Relaxed structures: Pa-3 RuS2(100) on Fd-3m MgIn2S4(100)

2 cells of RuS2(100) on 1 of MgIn2S4(100), with [011] along [011]; the film is strained by −4.2% and −4.2% in the plane and +1.6% along its normal. The learned potential PET-MAD placed the film on the substrate, for up to three pairs of terminations. DFT then relaxed up to 6 Å on each side of the interface, with the rest of the substrate held and the rest of the film rigid, and the same atoms of each slab alone.

The interface (14 In, 7 Mg, 32 Ru and 92 S atoms), relaxed in r2SCAN+rVV10:
145
Lattice="7.6116 0 0 0 7.6116 0 0 0 56" pbc="T T F"
S 5.643 0.516 6.748
S 2.024 3.241 7.196
In 3.841 1.773 7.52
Mg 6.57 0.063 8.886
In 1.961 3.844 9.637
S 3.935 5.583 9.639
S 7.596 5.63 9.893
S 7.507 2.088 10
S 3.897 1.944 10.055
In 5.653 3.881 10.252
Mg 3.842 7.392 11.294
S 1.859 3.844 12.382
In 0.074 1.936 12.584
In 0.106 5.737 12.577
S 1.84 0.024 12.664
S 5.902 3.853 12.728
S 5.882 7.595 12.659
Mg 3.806 3.806 13.935
S 0 1.8 15.208
S 0 5.811 15.208
In 1.903 0 15.28
In 5.709 0 15.28
S 3.806 1.8 15.353
S 3.806 5.811 15.353
Mg 0 3.806 16.626
S 2.006 0 17.899
S 5.606 0 17.899
In 3.806 1.903 17.972
S 2.006 3.806 18.044
S 5.606 3.806 18.044
In 3.806 5.709 17.972
Mg 0 0 19.317
S 3.819 1.991 20.619
S 0.022 5.584 20.649
S 3.798 5.614 20.619
S 7.595 2.017 20.663
In 1.926 3.777 20.693
In 5.681 3.824 20.671
Mg 3.93 7.605 22.087
In 7.506 1.846 23.203
In 0.006 5.762 23.185
S 1.688 3.775 23.33
S 5.829 3.834 23.294
S 1.808 0.046 23.461
S 5.898 7.555 23.628
Mg 3.784 3.796 24.787
In 3.114 0.083 25.728
S 4.438 2.02 26.183
S 3.114 5.401 26.341
S 1.22 3.476 27.971
S 5.934 4.32 27.955
S 5.201 7.272 28.012
S 2.062 0.55 28.069
Ru 4.046 1.556 28.637
Ru 4.027 5.381 28.649
Ru 0.197 1.575 28.764
Ru 0.224 5.369 28.762
S 2.933 3.468 29.211
S 5.912 2.674 29.283
S 2.132 6.42 29.312
S 6.768 7.271 29.376
S 4.003 0.762 30.796
S 1.03 1.599 30.823
S 0.187 4.557 30.817
S 4.828 5.395 30.801
Ru 2.081 3.502 31.464
Ru 5.888 3.51 31.482
Ru 2.093 7.312 31.479
Ru 5.89 7.305 31.507
S 3.983 2.44 32.138
S 3.155 5.405 32.142
S 6.944 1.602 32.159
S 0.186 6.25 32.162
S 2.078 0.541 33.675
S 1.24 3.509 33.674
S 5.884 4.346 33.675
S 5.046 7.315 33.674
Ru 0.179 1.604 34.337
Ru 3.984 1.605 34.338
Ru 0.178 5.411 34.338
Ru 3.985 5.41 34.337
S 5.891 2.669 35
S 2.92 3.507 34.999
S 2.085 6.475 35
S 6.726 7.312 34.999
S 3.986 0.765 36.526
S 1.017 1.605 36.528
S 0.18 4.571 36.526
S 4.823 5.41 36.528
Ru 2.078 3.507 37.189
Ru 5.884 3.51 37.19
Ru 2.079 7.316 37.19
Ru 5.884 7.313 37.189
S 6.948 1.608 37.854
S 3.979 2.443 37.852
S 3.142 5.414 37.854
S 0.173 6.249 37.852
S 2.078 0.541 39.38
S 1.24 3.509 39.379
S 5.884 4.346 39.38
S 5.046 7.315 39.379
Ru 0.179 1.604 40.042
Ru 3.984 1.605 40.043
Ru 0.178 5.411 40.043
Ru 3.985 5.41 40.042
S 5.891 2.669 40.705
S 2.92 3.507 40.704
S 2.085 6.475 40.705
S 6.726 7.312 40.704
S 3.986 0.765 42.232
S 1.017 1.605 42.233
S 0.18 4.571 42.232
S 4.823 5.41 42.233
Ru 2.078 3.507 42.895
Ru 5.884 3.51 42.895
Ru 2.079 7.316 42.895
Ru 5.884 7.313 42.895
S 6.948 1.608 43.559
S 3.979 2.443 43.557
S 3.142 5.414 43.559
S 0.173 6.249 43.557
S 2.084 0.54 45.083
S 1.241 3.504 45.081
S 5.89 4.345 45.083
S 5.046 7.309 45.081
Ru 0.17 1.594 45.756
Ru 3.994 1.612 45.756
Ru 0.188 5.418 45.756
Ru 3.976 5.4 45.756
S 5.905 2.656 46.433
S 2.932 3.489 46.431
S 2.099 6.462 46.433
S 6.737 7.295 46.431
S 4.031 0.726 47.943
S 1.057 1.558 47.946
S 0.225 4.532 47.943
S 4.862 5.364 47.946
Ru 5.927 3.434 48.488
Ru 2.155 3.466 48.486
Ru 2.121 7.24 48.488
Ru 5.96 7.272 48.486
S 7.021 1.577 49.267
S 4.01 2.37 49.265
S 3.215 5.383 49.267
S 0.204 6.176 49.265

The strained slab of Pa-3 RuS2(100) alone (32 Ru and 64 S atoms), relaxed in r2SCAN+rVV10:
96
Lattice="7.6116 0 0 0 7.6116 0 0 0 34.56" pbc="T T F"
S 2.111 0.452 6.619
S 1.332 3.481 6.619
S 5.916 4.258 6.619
S 5.138 7.286 6.619
Ru 0.254 1.536 7.397
Ru 4.055 1.532 7.398
Ru 0.249 5.337 7.398
Ru 4.06 5.341 7.398
S 5.954 2.622 7.964
S 2.969 3.443 7.963
S 2.148 6.428 7.964
S 6.774 7.248 7.963
S 4.013 0.739 9.463
S 1.046 1.578 9.463
S 0.207 4.545 9.463
S 4.852 5.383 9.463
Ru 2.095 3.488 10.143
Ru 5.908 3.495 10.143
Ru 2.103 7.301 10.143
Ru 5.901 7.294 10.143
S 6.965 1.587 10.816
S 4.003 2.432 10.817
S 3.159 5.393 10.816
S 0.197 6.237 10.817
S 2.09 0.531 12.338
S 1.252 3.5 12.337
S 5.896 4.337 12.338
S 5.058 7.306 12.337
Ru 0.191 1.594 13
Ru 3.996 1.595 13.001
Ru 0.19 5.401 13.001
Ru 3.997 5.4 13
S 5.903 2.659 13.663
S 2.932 3.497 13.662
S 2.097 6.465 13.663
S 6.738 7.303 13.662
S 3.998 0.756 15.19
S 1.029 1.595 15.191
S 0.192 4.562 15.19
S 4.835 5.401 15.191
Ru 2.09 3.498 15.852
Ru 5.896 3.501 15.853
Ru 2.091 7.306 15.853
Ru 5.896 7.304 15.852
S 6.96 1.599 16.517
S 3.991 2.434 16.515
S 3.154 5.404 16.517
S 0.185 6.24 16.515
S 2.09 0.531 18.043
S 1.252 3.5 18.042
S 5.896 4.337 18.043
S 5.058 7.306 18.042
Ru 0.191 1.594 18.705
Ru 3.996 1.595 18.706
Ru 0.19 5.401 18.706
Ru 3.997 5.4 18.705
S 5.903 2.659 19.368
S 2.932 3.497 19.367
S 2.097 6.465 19.368
S 6.738 7.303 19.367
S 3.998 0.756 20.895
S 1.029 1.595 20.897
S 0.192 4.562 20.895
S 4.835 5.401 20.897
Ru 2.09 3.498 21.558
Ru 5.896 3.501 21.558
Ru 2.091 7.306 21.558
Ru 5.896 7.304 21.558
S 6.96 1.599 22.222
S 3.991 2.434 22.22
S 3.154 5.404 22.222
S 0.185 6.24 22.22
S 2.096 0.53 23.746
S 1.253 3.494 23.744
S 5.902 4.336 23.746
S 5.059 7.3 23.744
Ru 0.182 1.585 24.419
Ru 4.005 1.602 24.419
Ru 0.2 5.408 24.419
Ru 3.988 5.391 24.419
S 5.917 2.646 25.096
S 2.944 3.479 25.093
S 2.111 6.452 25.096
S 6.749 7.285 25.093
S 4.043 0.716 26.606
S 1.069 1.548 26.609
S 0.237 4.522 26.606
S 4.874 5.354 26.609
Ru 2.167 3.457 27.149
Ru 5.973 7.262 27.149
Ru 5.939 3.425 27.151
Ru 2.133 7.23 27.151
S 7.033 1.568 27.93
S 4.022 2.36 27.928
S 3.227 5.374 27.93
S 0.216 6.166 27.928
